Relaxed crystal structures

Gd3Al (Pm-3m), relaxed in r2SCAN:
{"group": "Pm-3m", "cell": {"a": 4.811}, "sites": [["Gd", "3c", 0, 0.5, 0.5], ["Al", "1a", 0, 0, 0]]}

Gd3Sn (Pm-3m), relaxed in r2SCAN:
{"group": "Pm-3m", "cell": {"a": 4.885}, "sites": [["Sn", "1a", 0, 0, 0], ["Gd", "3c", 0, 0.5, 0.5]]}

Y3Al (Pm-3m), relaxed in r2SCAN:
{"group": "Pm-3m", "cell": {"a": 4.795}, "sites": [["Al", "1a", 0, 0, 0], ["Y", "3c", 0, 0.5, 0.5]]}
